Relaxed point defects in B2CS (I-42d)

Each is one defect in a periodic cell, named by the atoms that it adds and removes. Nearby atoms may have rearranged, and its site needn't be the most stable one. Unless it was free, the lattice is the bulk crystal's, which may come from another functional.

One S vacancy (B48C24S23, charge +2), loosely relaxed in r2SCAN:
95
Lattice="-6.2234 -6.2234 -4.1004 6.2234 -6.2234 -4.1004 4.1489 -4.1489 8.2008" pbc="T T T"
B 0.749 -11.418 -7.168
C -0.012 -10.384 -6.127
B -1.178 -10.972 -5.248
B 1.027 -9.594 -5.111
C -2.046 -10.381 -4.096
C 2.074 -10.39 -4.112
S -4.139 -8.304 -4.11
S 0.008 -8.291 -4.101
S 4.157 -8.294 -4.093
C -2.079 -6.225 -4.097
B 2.858 -13.469 -3.097
B -1.283 -9.322 -3.093
B -2.829 -7.275 -3.086
B 5.481 -7.255 -3.064
B 1.311 -7.249 -3.077
B -1.308 -5.189 -3.071
B 2.838 -5.166 -3.096
B 1.483 -11.26 -2.965
B 2.873 -9.313 -3.05
C 2.069 -12.427 -2.083
S 0.006 -10.406 -2.094
C -2.062 -8.301 -2.06
C 2.08 -8.287 -2.05
S 0.004 -6.223 -2.054
C 2.077 -4.148 -2.061
S 4.172 -10.362 -2.036
C 6.245 -8.287 -2.024
S -4.18 -6.227 -2.013
S 4.189 -6.22 -2.02
C -2.075 -4.153 -2.047
B -3.086 -9.092 -1.059
B 7.415 -7.702 -1.144
B 3.1 -3.362 -1.062
B 1.032 -13.188 -1.046
B 3.131 -11.65 -1.014
B 1.054 -9.05 -1.021
B 5.214 -9.071 -1.002
B -1.026 -7.53 -1.033
B 3.105 -7.51 -1.02
B -3.092 -4.928 -1.019
B 1.038 -4.918 -1.035
B -1.034 -3.382 -1.025
S 2.071 -14.512 -0.026
C 0.001 -12.441 -0.013
C 4.152 -12.448 -0.001
S 2.084 -10.359 0.001
S 6.229 -10.38 0.003
C 0.003 -8.303 -0.008
C 4.161 -8.273 -0.013
C 8.284 -8.295 0.007
S -2.064 -6.226 -0.006
S 2.074 -6.224 -0.009
C 0.005 -4.151 -0.001
C 0.001 -0.003 -0.001
B 3.353 -13.471 1.006
B 0.76 -11.401 1.019
B 4.923 -11.415 1.032
B 7.525 -9.353 1.015
B -0.769 -9.337 1.016
B 0.767 -7.265 1.023
B -0.76 -5.19 1.025
B 3.38 -5.21 0.994
B 0.801 -3.129 1.009
B 3.365 -9.346 1.056
B 4.751 -7.406 1.138
S 2.072 -12.432 2.038
C -0.004 -10.373 2.045
C 8.298 -10.374 2.045
S -2.078 -8.297 2.037
S 6.229 -8.259 2.006
C 0.001 -6.23 2.049
C 4.161 -6.239 2.018
S 2.09 -4.172 2.036
S 6.223 -12.454 2.061
C 4.155 -10.372 2.056
S 2.059 -8.305 2.06
B -1.042 -11.141 3.064
B 3.111 -11.141 3.079
B 7.264 -11.139 3.075
B 1.023 -9.612 3.083
B 5.179 -9.605 3.083
B 9.338 -9.607 3.065
B -1.039 -7.002 3.073
B 3.099 -7.022 3.086
B 1.039 -5.47 3.072
B 5.196 -5.475 3.052
C 6.232 -10.364 4.096
S -0.009 -8.306 4.113
S 4.148 -8.3 4.104
C 2.074 -6.229 4.099
S 4.153 -4.155 4.082
B 1.302 -7.268 5.13
B 5.45 -7.256 5.117
B 2.842 -5.192 5.12
S 4.148 -6.225 6.147

One S vacancy (B48C24S23, charge +1, atomic moments summing to 0.4 μB), relaxed in r2SCAN:
95
Lattice="-6.2234 -6.2234 -4.1004 6.2234 -6.2234 -4.1004 4.1489 -4.1489 8.2008" pbc="T T T"
B 0.753 -11.417 -7.166
C -0.009 -10.387 -6.127
B -1.137 -11.024 -5.206
B 1.031 -9.601 -5.116
C -2.053 -10.378 -4.095
C 2.073 -10.387 -4.111
S -4.145 -8.298 -4.104
S 0.006 -8.291 -4.102
S 4.156 -8.293 -4.094
C -2.078 -6.223 -4.097
B 2.851 -13.477 -3.092
B -1.292 -9.327 -3.087
B 2.858 -9.326 -3.063
B -2.839 -7.266 -3.077
B 1.311 -7.252 -3.078
B 5.475 -7.254 -3.064
B -1.306 -5.186 -3.074
B 2.845 -5.176 -3.083
B 1.429 -11.306 -3.004
C 2.067 -12.434 -2.08
S 0.007 -10.416 -2.099
C -2.067 -8.3 -2.055
C 2.08 -8.293 -2.054
S 0.003 -6.221 -2.053
C 2.08 -4.148 -2.054
S 4.164 -10.366 -2.044
C 6.238 -8.284 -2.026
S -4.187 -6.226 -2.007
S 4.195 -6.22 -2.012
C -2.077 -4.151 -2.049
B 7.369 -7.648 -1.104
B 1.033 -13.197 -1.046
B 3.123 -11.664 -1.022
B -3.096 -9.081 -1.045
B 1.047 -9.063 -1.031
B 5.203 -9.065 -1.012
B -1.029 -7.531 -1.032
B 3.109 -7.52 -1.023
B -3.101 -4.923 -1.021
B 1.039 -4.918 -1.031
B -1.035 -3.381 -1.027
B 3.109 -3.37 -1.043
S 2.072 -14.516 -0.015
C 0.003 -12.446 -0.01
C 4.151 -12.448 -0.002
S 2.08 -10.367 -0.004
S 6.229 -10.377 -0.001
C 0.004 -8.305 -0.011
C 4.158 -8.28 -0.013
C 8.289 -8.296 0.003
S -2.067 -6.226 -0.005
S 2.076 -6.223 -0.005
C 0.003 -4.149 0
C 0 0.001 0.001
B 3.365 -13.476 1.013
B 0.765 -11.404 1.019
B 4.924 -11.413 1.028
B -0.767 -9.338 1.015
B 3.376 -9.339 1.04
B 7.53 -9.344 1.015
B 0.77 -7.267 1.02
B -0.762 -5.19 1.023
B 3.386 -5.2 1.005
B 0.788 -3.121 1.016
B 4.805 -7.362 1.095
S 2.073 -12.44 2.042
C -0.003 -10.373 2.047
C 8.299 -10.371 2.045
S -2.074 -8.301 2.043
S 6.226 -8.254 1.998
C 0.002 -6.231 2.047
C 4.166 -6.235 2.021
S 2.085 -4.161 2.042
S 6.225 -12.453 2.056
C 4.156 -10.369 2.051
S 2.068 -8.302 2.055
B -1.04 -11.14 3.07
B 3.112 -11.14 3.076
B 7.266 -11.139 3.074
B 1.03 -9.609 3.079
B 5.19 -9.599 3.074
B 9.336 -9.604 3.07
B -1.037 -7 3.072
B 3.106 -7.009 3.077
B 1.039 -5.464 3.07
B 5.198 -5.473 3.055
C 6.234 -10.365 4.098
S -0.006 -8.306 4.109
S 4.152 -8.298 4.097
C 2.076 -6.227 4.096
S 4.156 -4.156 4.085
B 1.304 -7.265 5.125
B 5.455 -7.259 5.118
B 2.844 -5.19 5.119
S 4.151 -6.223 6.148

One C vacancy (B48C23S24, charge +4), loosely relaxed in r2SCAN:
95
Lattice="-6.2234 -6.2234 -4.1004 6.2234 -6.2234 -4.1004 4.1489 -4.1489 8.2008" pbc="T T T"
B 1.067 -11.106 -6.855
C -0.021 -10.346 -6.137
B -1.014 -11.144 -5.097
B 1.082 -9.547 -5.072
C 2.065 -14.501 -4.109
C 2.089 -10.366 -4.093
S -4.134 -8.302 -4.107
S 0 -8.298 -4.093
S 4.161 -8.296 -4.094
C -2.058 -6.222 -4.1
C 2.066 -6.23 -4.101
B 2.815 -13.438 -3.115
B 1.299 -11.399 -3.069
B -1.306 -9.34 -3.077
B -2.806 -7.253 -3.099
B 1.299 -7.262 -3.065
B -1.282 -5.184 -3.069
B 2.822 -5.209 -3.099
B 2.818 -9.356 -3.031
B 5.168 -7.556 -2.757
C 2.074 -12.444 -2.054
C -2.083 -8.291 -2.059
C 2.085 -4.166 -2.06
S -0.007 -10.374 -2.05
S 4.141 -10.386 -2.038
C 2.069 -8.302 -2.044
C 6.251 -8.323 -2.042
S -4.155 -6.235 -2.048
S 0.003 -6.228 -2.049
S 4.158 -6.213 -2.04
C -2.056 -4.134 -2.042
B 1.009 -13.191 -1.073
B 3.146 -3.428 -1.058
B 3.108 -11.682 -1.024
B -3.121 -9.055 -1.039
B 1.02 -9.073 -1.023
B 5.131 -9.117 -0.977
B 3.059 -7.562 -0.981
B -1.037 -7.528 -1.033
B 7.237 -7.517 -1.005
B -3.063 -4.883 -0.984
B 1.042 -4.941 -1.029
B -1.011 -3.405 -0.997
C 4.151 -12.439 0.004
S -2.073 -10.368 -0.02
S 2.076 -10.372 -0.006
S 6.218 -10.377 -0.003
C -0.009 -8.302 -0.002
C 4.125 -8.306 0.009
S -2.065 -6.219 0.001
S 2.062 -6.23 0.008
S 6.22 -6.22 0.006
C 0.01 -4.163 0.004
C 4.153 -4.16 0
B 3.4 -13.461 1.014
B 0.828 -11.458 0.969
B 4.911 -11.399 1.036
B -0.766 -9.357 0.986
B 3.366 -9.346 1.046
B 7.471 -9.287 0.976
B 0.756 -7.269 1.032
B 4.894 -7.261 1.024
B -0.765 -5.196 1.034
B 3.377 -5.195 1.021
B 0.766 -3.147 1.022
S 2.091 -12.465 2.04
C 8.272 -10.397 2.033
C 0.035 -10.347 2.035
S -2.051 -8.309 2.042
S 6.205 -8.292 2.039
C 4.142 -6.227 2.046
S 2.08 -4.148 2.043
S 6.237 -12.435 2.063
C 4.148 -10.376 2.055
S 2.068 -8.296 2.059
C -0.007 -6.231 2.062
B -0.726 -11.435 2.748
B 9.044 -9.314 2.748
B 3.128 -11.144 3.075
B 7.235 -11.124 3.082
B 1.079 -9.613 3.08
B 5.179 -9.608 3.074
B -1.042 -6.962 3.098
B 3.113 -6.992 3.073
B 1.039 -5.455 3.07
B 5.182 -5.464 3.057
S 0.004 -8.289 4.109
S 4.15 -8.302 4.097
S 8.302 -8.313 4.089
C 2.082 -6.214 4.096
C 6.228 -6.237 4.088
B 5.485 -7.31 5.081
B 2.848 -5.156 5.085
B 1.348 -7.227 5.154
S 4.139 -6.215 6.137

One C vacancy (B48C23S24, charge -2), loosely relaxed in r2SCAN:
95
Lattice="-6.2234 -6.2234 -4.1004 6.2234 -6.2234 -4.1004 4.1489 -4.1489 8.2008" pbc="T T T"
B 0.457 -11.759 -6.836
C -0.055 -10.401 -6.094
B -1.102 -11.111 -5.053
B 1.03 -9.632 -5.127
C 2.074 -10.383 -4.099
S -0.001 -8.298 -4.103
S 4.163 -8.287 -4.107
B 1.314 -11.416 -3.062
B -1.313 -9.318 -3.059
B 2.859 -9.325 -3.102
B -2.866 -7.274 -3.088
B 1.325 -7.255 -3.085
B -1.326 -5.186 -3.093
B 2.853 -5.161 -3.078
B 2.87 -13.496 -3.044
B 5.746 -6.932 -2.711
S 0.012 -10.367 -2.05
S 4.157 -10.365 -2.052
C 2.088 -8.296 -2.063
S -0.002 -6.207 -2.066
C -2.081 -4.15 -2.066
C 2.087 -12.451 -2.037
C -2.071 -8.282 -2.044
C 6.274 -8.283 -1.983
S -4.152 -6.248 -2.019
S 4.138 -6.201 -2.005
C 2.07 -4.141 -2.04
B 1.054 -13.222 -0.992
B 3.125 -11.689 -1.016
B -3.097 -9.076 -1.024
B 1.056 -9.055 -1.047
B 5.199 -9.058 -1.015
B 7.329 -7.565 -0.951
B -1.027 -7.499 -1.045
B 3.12 -7.526 -1.03
B -3.12 -4.914 -1.044
B 1.027 -4.894 -1.024
B -1.059 -3.368 -1.024
B 3.086 -3.359 -0.987
C 0.029 -8.259 -0.052
S 2.079 -14.52 0.013
C 4.152 -12.465 0.009
S -2.066 -10.372 -0.035
S 2.083 -10.373 -0.004
S 6.226 -10.383 0.007
C -4.111 -8.322 0.047
C 4.155 -8.298 0.006
S -2.074 -6.213 -0.003
S 2.079 -6.215 0
S 6.231 -6.231 0.042
C -0.008 -4.132 0.002
C 4.124 -4.127 0.049
S 2.049 -2.062 0.007
B -0.732 -9.265 0.947
B 3.359 -13.515 1.031
B 0.75 -11.4 1.021
B 4.918 -11.434 1.035
B 7.566 -9.365 1.043
B 3.381 -9.337 1.024
B 4.933 -7.268 1.038
B 0.781 -7.245 1.008
B -0.772 -5.174 1.019
B 3.366 -5.177 1.046
B 0.778 -3.081 1.027
S 6.226 -12.463 2.048
C 8.326 -10.44 2.003
C -0.017 -10.32 1.984
S -2.037 -8.299 2.028
S 2.071 -8.309 2.037
C -0.003 -6.22 2.034
C 4.149 -6.228 2.05
S 2.063 -12.444 2.059
C 4.148 -10.379 2.051
S 6.241 -8.312 2.065
S 2.058 -4.142 2.055
B -1.369 -10.846 2.705
B 7.291 -11.167 3.075
B 3.091 -11.142 3.069
B 1.005 -9.593 3.067
B 5.199 -9.614 3.072
B -1.013 -7.01 3.085
B 3.105 -7.012 3.05
B 1.028 -5.465 3.058
B 5.186 -5.451 3.071
C 2.054 -10.374 4.091
C 6.241 -10.373 4.096
S -0.007 -8.315 4.087
S 4.15 -8.302 4.09
C 2.055 -6.256 4.052
C 6.216 -6.217 4.097
B 1.29 -7.286 5.085
B 5.453 -7.255 5.131
B 2.812 -5.262 5.056
S 4.128 -6.234 6.111
B 3.468 -3.702 6.811

One C vacancy (B48C23S24, charge +3, atomic moments summing to 0.5 μB), relaxed in r2SCAN:
95
Lattice="-6.2234 -6.2234 -4.1004 6.2234 -6.2234 -4.1004 4.1489 -4.1489 8.2008" pbc="T T T"
B 1.006 -11.179 -6.928
C -0.008 -10.346 -6.131
B -1.015 -11.139 -5.101
B 1.067 -9.556 -5.08
C 2.068 -14.51 -4.108
C 2.085 -10.366 -4.094
S -4.149 -8.292 -4.103
S 0 -8.292 -4.089
S 4.164 -8.289 -4.1
C 2.071 -6.228 -4.102
B 2.82 -13.452 -3.106
B 1.302 -11.401 -3.071
B -1.308 -9.335 -3.077
B -2.82 -7.25 -3.093
B 1.302 -7.259 -3.067
B -1.286 -5.185 -3.072
B 2.833 -5.206 -3.094
B 2.826 -9.349 -3.04
B 5.225 -7.485 -2.828
C 2.076 -12.447 -2.053
S -0.004 -10.371 -2.052
C -2.084 -8.29 -2.057
C 2.086 -4.161 -2.056
S 4.145 -10.382 -2.045
C 2.072 -8.298 -2.045
C 6.237 -8.324 -2.035
S -4.154 -6.234 -2.044
S 0.003 -6.225 -2.047
S 4.158 -6.213 -2.036
C -2.06 -4.138 -2.044
B 1.018 -13.199 -1.062
B 3.138 -3.413 -1.05
B 3.111 -11.681 -1.025
B -3.119 -9.06 -1.038
B 1.026 -9.073 -1.023
B 5.149 -9.11 -0.987
B 3.076 -7.555 -0.99
B -1.038 -7.527 -1.032
B 7.239 -7.524 -1.008
B -3.078 -4.89 -0.995
B 1.043 -4.936 -1.027
B -1.015 -3.395 -1.005
C 4.151 -12.443 0.003
S -2.074 -10.37 -0.015
S 2.08 -10.374 -0.008
S 6.218 -10.381 -0.001
C -0.007 -8.302 -0.003
C 4.135 -8.305 0.007
S -2.069 -6.22 -0.001
S 2.068 -6.228 0.007
S 6.221 -6.222 0.007
C 0.007 -4.159 0.003
C 4.151 -4.154 0
B 3.399 -13.466 1.022
B 0.816 -11.441 0.978
B 4.915 -11.404 1.033
B -0.764 -9.355 0.993
B 3.37 -9.344 1.039
B 7.483 -9.304 0.984
B 0.761 -7.269 1.029
B 4.901 -7.262 1.026
B -0.768 -5.195 1.03
B 3.379 -5.192 1.023
B 0.762 -3.138 1.026
S 2.085 -12.459 2.041
C 0.032 -10.361 2.029
C 8.273 -10.387 2.03
S -2.056 -8.308 2.04
S 6.213 -8.298 2.043
C 4.146 -6.226 2.049
S 2.076 -4.15 2.044
S 6.233 -12.441 2.059
C 4.149 -10.376 2.053
S 2.07 -8.298 2.058
C -0.007 -6.233 2.056
B -0.802 -11.377 2.82
B 9.113 -9.372 2.821
B 3.124 -11.143 3.076
B 7.242 -11.127 3.077
B 1.068 -9.614 3.073
B 5.182 -9.607 3.074
B -1.043 -6.975 3.091
B 3.112 -6.993 3.073
B 1.035 -5.458 3.071
B 5.185 -5.46 3.061
C 2.085 -10.37 4.099
S -0.002 -8.302 4.102
S 4.15 -8.301 4.096
S 8.31 -8.313 4.097
C 2.077 -6.219 4.095
C 6.229 -6.234 4.09
B 5.481 -7.299 5.091
B 1.337 -7.237 5.15
B 2.843 -5.164 5.094
S 4.14 -6.216 6.137

One C vacancy (B48C23S24, charge +1, atomic moments summing to 0.5 μB), loosely relaxed in r2SCAN:
95
Lattice="-6.2234 -6.2234 -4.1004 6.2234 -6.2234 -4.1004 4.1489 -4.1489 8.2008" pbc="T T T"
B 0.862 -11.326 -6.989
C -0.009 -10.352 -6.108
B -1.038 -11.129 -5.096
B 1.05 -9.577 -5.088
S 0.002 -12.442 -4.086
C 2.088 -10.363 -4.088
S 0.001 -8.285 -4.086
S 4.203 -8.252 -4.08
B 2.844 -13.477 -3.088
B 1.315 -11.406 -3.066
B -1.314 -9.326 -3.076
B 2.853 -9.329 -3.06
B 1.311 -7.253 -3.072
B -2.855 -7.248 -3.094
B -1.301 -5.181 -3.079
B 2.857 -5.198 -3.088
B 5.358 -7.339 -2.879
S 0.001 -10.369 -2.052
C -2.09 -8.285 -2.061
S 0.002 -6.215 -2.054
C 2.084 -4.151 -2.059
C 2.087 -12.454 -2.049
S 4.155 -10.376 -2.046
C 2.084 -8.291 -2.049
C 6.233 -8.319 -2.007
S -4.157 -6.223 -2.032
S 4.154 -6.221 -2.019
C -2.071 -4.138 -2.046
B 1.047 -13.226 -1.041
B 3.121 -11.682 -1.023
B -3.117 -9.063 -1.036
B 1.04 -9.065 -1.033
B 5.173 -9.093 -0.992
B -1.041 -7.519 -1.039
B 3.1 -7.534 -1.001
B 7.257 -7.536 -0.998
B -3.096 -4.903 -1.007
B 1.042 -4.921 -1.028
B -1.024 -3.37 -1.013
B 3.11 -3.381 -1.034
C 4.153 -12.456 0.009
S 2.088 -10.373 -0.014
S 6.217 -10.39 0.005
C -4.145 -8.3 0.001
C -0.002 -8.295 -0.018
C 4.144 -8.3 0.013
S -2.068 -6.217 -0.003
S 2.066 -6.224 0.01
C 0.004 -4.145 0.001
C 4.136 -4.139 0.007
S 2.023 -2.023 -0.024
B 3.391 -13.486 1.03
B 0.799 -11.422 0.985
B 4.922 -11.417 1.035
B -0.759 -9.34 0.986
B 3.376 -9.344 1.033
B 7.512 -9.335 1.002
B 0.758 -7.265 1.023
B 4.913 -7.261 1.031
B -0.77 -5.19 1.026
B 3.372 -5.184 1.027
B 0.758 -3.11 1.027
S 2.074 -12.457 2.043
C 0.024 -10.366 1.998
C 8.289 -10.39 2.018
S -2.063 -8.31 2.027
S 6.227 -8.306 2.048
C 4.143 -6.225 2.049
S 2.068 -4.143 2.045
S 6.235 -12.454 2.066
C 4.151 -10.379 2.053
S 2.062 -8.3 2.052
C -0.013 -6.238 2.054
B -0.966 -11.224 2.878
B 9.28 -9.524 2.895
B 3.115 -11.144 3.074
B 7.269 -11.136 3.077
B 1.038 -9.614 3.065
B 5.189 -9.609 3.073
B -1.047 -7.005 3.089
B 3.106 -6.999 3.067
B 1.024 -5.463 3.07
B 5.191 -5.463 3.063
C 2.07 -10.37 4.095
C 6.233 -10.374 4.098
S 8.352 -8.352 4.085
S -0.046 -8.347 4.115
S 4.15 -8.304 4.09
C 2.063 -6.234 4.087
C 6.236 -6.237 4.085
S 4.148 -4.154 4.079
B 1.308 -7.26 5.132
B 5.468 -7.279 5.099
B 2.835 -5.192 5.096
S 4.15 -6.223 6.123

One C vacancy (B48C23S24, charge -1, atomic moments summing to 0.5 μB), loosely relaxed in r2SCAN:
95
Lattice="-6.2234 -6.2234 -4.1004 6.2234 -6.2234 -4.1004 4.1489 -4.1489 8.2008" pbc="T T T"
B 0.495 -11.718 -6.854
C -0.046 -10.396 -6.083
B 1.035 -9.619 -5.113
B -1.1 -11.105 -5.05
S 0.005 -12.447 -4.055
C 2.087 -10.37 -4.093
S 0.001 -8.292 -4.1
S 4.196 -8.257 -4.096
B 2.865 -13.492 -3.054
B 1.32 -11.408 -3.059
B -1.317 -9.311 -3.063
B 2.869 -9.317 -3.086
B -2.872 -7.26 -3.089
B 1.324 -7.254 -3.082
B -1.321 -5.183 -3.088
B 2.863 -5.17 -3.082
B 5.706 -6.957 -2.745
S 0.009 -10.367 -2.054
C -2.082 -8.279 -2.05
C 2.09 -8.292 -2.058
S 0.001 -6.205 -2.065
C -2.08 -4.144 -2.058
C 2.09 -12.453 -2.04
S 4.162 -10.363 -2.047
C 6.263 -8.274 -1.981
S -4.147 -6.236 -1.999
S 4.138 -6.202 -1.99
C 2.074 -4.142 -2.048
B 1.063 -13.234 -1.005
B 3.126 -11.691 -1.017
B -3.105 -9.071 -1.029
B 1.054 -9.058 -1.048
B 5.195 -9.058 -1.006
B 7.318 -7.558 -0.951
B -1.032 -7.499 -1.049
B 3.114 -7.527 -1.017
B -3.108 -4.908 -1.027
B 1.03 -4.896 -1.025
B -1.049 -3.36 -1.024
B 3.082 -3.349 -1.005
C 0.023 -8.265 -0.052
S 2.112 -14.551 0.006
C 4.153 -12.468 0.012
S 2.085 -10.376 -0.009
S 6.225 -10.386 0.008
C -4.118 -8.318 0.041
C 4.151 -8.299 0.011
S -2.069 -6.213 0.002
S 2.072 -6.212 0.002
C -0.006 -4.128 0.004
C 4.114 -4.116 0.046
S 2.015 -2.022 -0.005
B -0.736 -9.278 0.944
B 3.364 -13.518 1.034
B 0.762 -11.409 1.007
B 4.918 -11.432 1.036
B 7.561 -9.364 1.036
B 3.379 -9.341 1.027
B 4.927 -7.27 1.04
B 0.774 -7.249 1.009
B -0.771 -5.176 1.024
B 3.361 -5.174 1.044
B 0.771 -3.072 1.027
C 8.332 -10.437 2
C -0.014 -10.333 1.973
S -2.042 -8.305 2.016
S 2.062 -8.312 2.038
C -0.007 -6.227 2.04
C 4.147 -6.228 2.048
S 2.055 -4.136 2.05
S 6.227 -12.464 2.054
S 2.065 -12.446 2.054
C 4.148 -10.382 2.052
S 6.244 -8.317 2.063
B -1.324 -10.904 2.733
B 3.101 -7.016 3.047
B 7.299 -11.164 3.077
B 3.094 -11.142 3.072
B 1 -9.598 3.065
B 5.198 -9.615 3.072
B -1.023 -7.019 3.088
B 1.022 -5.465 3.058
B 5.192 -5.459 3.064
C 2.052 -10.37 4.091
C 6.244 -10.374 4.095
S -0.042 -8.348 4.1
S 4.148 -8.306 4.087
C 2.047 -6.264 4.051
C 6.228 -6.23 4.089
S 4.155 -4.154 4.058
B 1.28 -7.29 5.099
B 5.461 -7.267 5.114
B 2.812 -5.259 5.05
S 4.132 -6.245 6.085
B 3.448 -3.681 6.842

One B vacancy (B47C24S24, charge -3), loosely relaxed in r2SCAN:
95
Lattice="-6.2234 -6.2234 -4.1004 6.2234 -6.2234 -4.1004 4.1489 -4.1489 8.2008" pbc="T T T"
C -0.104 -10.2 -5.994
B -1.043 -11.051 -5.104
B 1.031 -9.638 -5.131
S 0.003 -12.442 -4.108
C 2.06 -10.402 -4.096
S -4.147 -8.281 -4.099
S 4.11 -8.323 -4.09
S 0.006 -8.246 -4.062
C -2.076 -6.215 -4.095
C 2.074 -6.224 -4.1
B 2.863 -13.497 -3.059
B 1.303 -11.429 -3.077
B 2.822 -9.351 -3.106
B -1.302 -9.311 -3.066
B 1.288 -7.241 -3.057
B 5.541 -7.214 -3.099
B -1.316 -5.184 -3.076
B 2.862 -5.186 -3.076
B -2.855 -7.238 -3.027
S 4.149 -10.377 -2.051
C 2.071 -8.3 -2.051
C 6.245 -8.286 -2.053
S -4.155 -6.214 -2.074
S 4.177 -6.208 -2.055
C -2.077 -4.154 -2.055
C 2.073 -4.15 -2.051
C 2.082 -12.457 -2.04
S 0.006 -10.378 -2.05
C -2.061 -8.298 -2.034
S 0.008 -6.205 -2.032
B 3.13 -7.522 -1.05
B -3.137 -4.96 -1.054
B 1.054 -13.228 -1.003
B 3.126 -11.698 -1.012
B -3.102 -9.064 -1.015
B 1.042 -9.069 -1.024
B 5.198 -9.055 -1.044
B -1.032 -7.521 -1.013
B 7.311 -7.502 -1.042
B 1.033 -4.905 -1.02
B -1.05 -3.376 -1.031
B 3.101 -3.355 -1.02
S 2.103 -14.54 0.005
C 4.17 -12.462 0.004
S -2.068 -10.371 0.004
S 2.077 -10.376 0.004
S 6.219 -10.371 -0.01
C -4.14 -8.301 0.012
C 0.007 -8.294 0.004
C 4.157 -8.295 -0.01
S -2.068 -6.218 0.005
S 2.086 -6.22 -0.005
C 0.001 -4.138 0.005
C 4.126 -4.131 0.032
B 4.918 -11.431 1.033
B -0.774 -9.32 1.036
B 3.384 -9.332 1.016
B 7.525 -9.346 1.013
B 0.783 -7.259 1.024
B 4.937 -7.251 1.01
B -0.765 -5.189 1.025
B 3.373 -5.176 1.036
B 0.77 -3.087 1.014
B 3.468 -13.533 1.052
B 0.748 -11.4 1.058
S 6.222 -12.465 2.049
S 2.039 -12.425 2.042
C 4.149 -10.379 2.042
C 8.272 -10.392 2.021
C -0.012 -10.348 2.05
S 2.082 -8.304 2.047
C 0.012 -6.221 2.043
C 4.156 -6.222 2.044
S -2.07 -8.304 2.063
S 6.231 -8.303 2.051
S 2.074 -4.145 2.056
B 7.248 -11.17 3.07
B -1.045 -11.114 3.08
B 3.099 -11.144 3.08
B 9.329 -9.695 3.054
B 1.01 -9.566 3.106
B 5.186 -9.616 3.066
B -0.985 -7.023 3.095
B 3.118 -6.997 3.062
B 1.044 -5.455 3.07
B 5.192 -5.454 3.075
S -0.002 -8.308 4.129
S 4.158 -8.315 4.08
C 2.088 -6.221 4.085
C 6.22 -6.225 4.102
B 1.294 -7.28 5.078
B 5.437 -7.283 5.106
B 2.846 -5.209 5.118
S 4.156 -6.274 6.114
C 4.042 -4.326 8.044

One B vacancy (B47C24S24, charge -1, atomic moments summing to 1.1 μB), loosely relaxed in r2SCAN:
95
Lattice="-6.2234 -6.2234 -4.1004 6.2234 -6.2234 -4.1004 4.1489 -4.1489 8.2008" pbc="T T T"
C -0.125 -10.177 -5.966
B -1.049 -11.117 -5.087
B 1.05 -9.576 -5.09
S 0.014 -12.441 -4.107
C 2.076 -10.38 -4.095
S -4.143 -8.295 -4.098
S 0.004 -8.267 -4.07
S 4.136 -8.311 -4.104
C -2.079 -6.22 -4.093
C 2.08 -6.221 -4.099
B 2.857 -13.493 -3.071
B 1.31 -11.416 -3.075
B -1.306 -9.328 -3.059
B 2.847 -9.344 -3.078
B 5.482 -7.266 -3.086
B 1.307 -7.246 -3.061
B -1.315 -5.187 -3.076
B 2.857 -5.186 -3.076
B -2.854 -7.242 -3.035
S 4.155 -10.376 -2.051
C 6.235 -8.298 -2.052
S -4.172 -6.224 -2.072
S 4.179 -6.208 -2.058
C -2.08 -4.155 -2.057
C 2.08 -4.151 -2.051
C 2.084 -12.452 -2.047
S 0.009 -10.374 -2.046
C -2.066 -8.3 -2.038
C 2.084 -8.294 -2.049
S 0.006 -6.216 -2.04
B -3.137 -4.949 -1.053
B 1.054 -13.222 -1.021
B 3.124 -11.685 -1.022
B -3.106 -9.067 -1.019
B 1.046 -9.065 -1.022
B 5.195 -9.065 -1.032
B -1.035 -7.527 -1.015
B 3.129 -7.524 -1.03
B 7.305 -7.515 -1.042
B 1.039 -4.917 -1.024
B -1.043 -3.388 -1.033
B 3.102 -3.371 -1.015
S 2.104 -14.538 0.009
C 0.009 -12.452 0
C 4.162 -12.449 0.002
S -2.067 -10.376 0.001
S 2.082 -10.372 0.001
S 6.221 -10.373 -0.006
C 0.007 -8.298 0.003
C 4.16 -8.293 -0.002
S -2.074 -6.223 -0.001
S 2.085 -6.222 -0.002
C 0.001 -4.148 -0.003
C 4.128 -4.14 0.031
B 3.406 -13.48 1.035
B 0.771 -11.404 1.031
B 4.921 -11.412 1.029
B -0.768 -9.334 1.03
B 3.382 -9.327 1.025
B 7.524 -9.341 1.011
B 0.778 -7.262 1.026
B 4.932 -7.252 1.019
B -0.767 -5.192 1.018
B 3.371 -5.183 1.041
B 0.771 -3.108 1.017
S 6.228 -12.451 2.049
C 0.001 -10.368 2.048
C 8.276 -10.384 2.024
S 6.233 -8.299 2.049
C 0.007 -6.219 2.04
S 2.062 -12.435 2.055
C 4.151 -10.37 2.05
S -2.062 -8.304 2.06
S 2.077 -8.302 2.052
C 4.155 -6.223 2.05
S 2.072 -4.145 2.055
B -1.027 -11.172 3.041
B 9.325 -9.629 3.038
B 7.251 -11.153 3.066
B 3.107 -11.133 3.081
B 1.013 -9.576 3.103
B 5.189 -9.602 3.073
B -0.993 -7.01 3.091
B 3.113 -6.997 3.067
B 1.041 -5.456 3.069
B 5.194 -5.457 3.075
S -0.023 -8.3 4.122
S 4.155 -8.306 4.092
C 2.081 -6.223 4.09
C 2.08 -2.081 4.109
B 1.293 -7.283 5.085
B 5.455 -7.275 5.112
B 2.841 -5.194 5.11
S 4.148 -6.255 6.121
C 4.024 -4.346 8.018
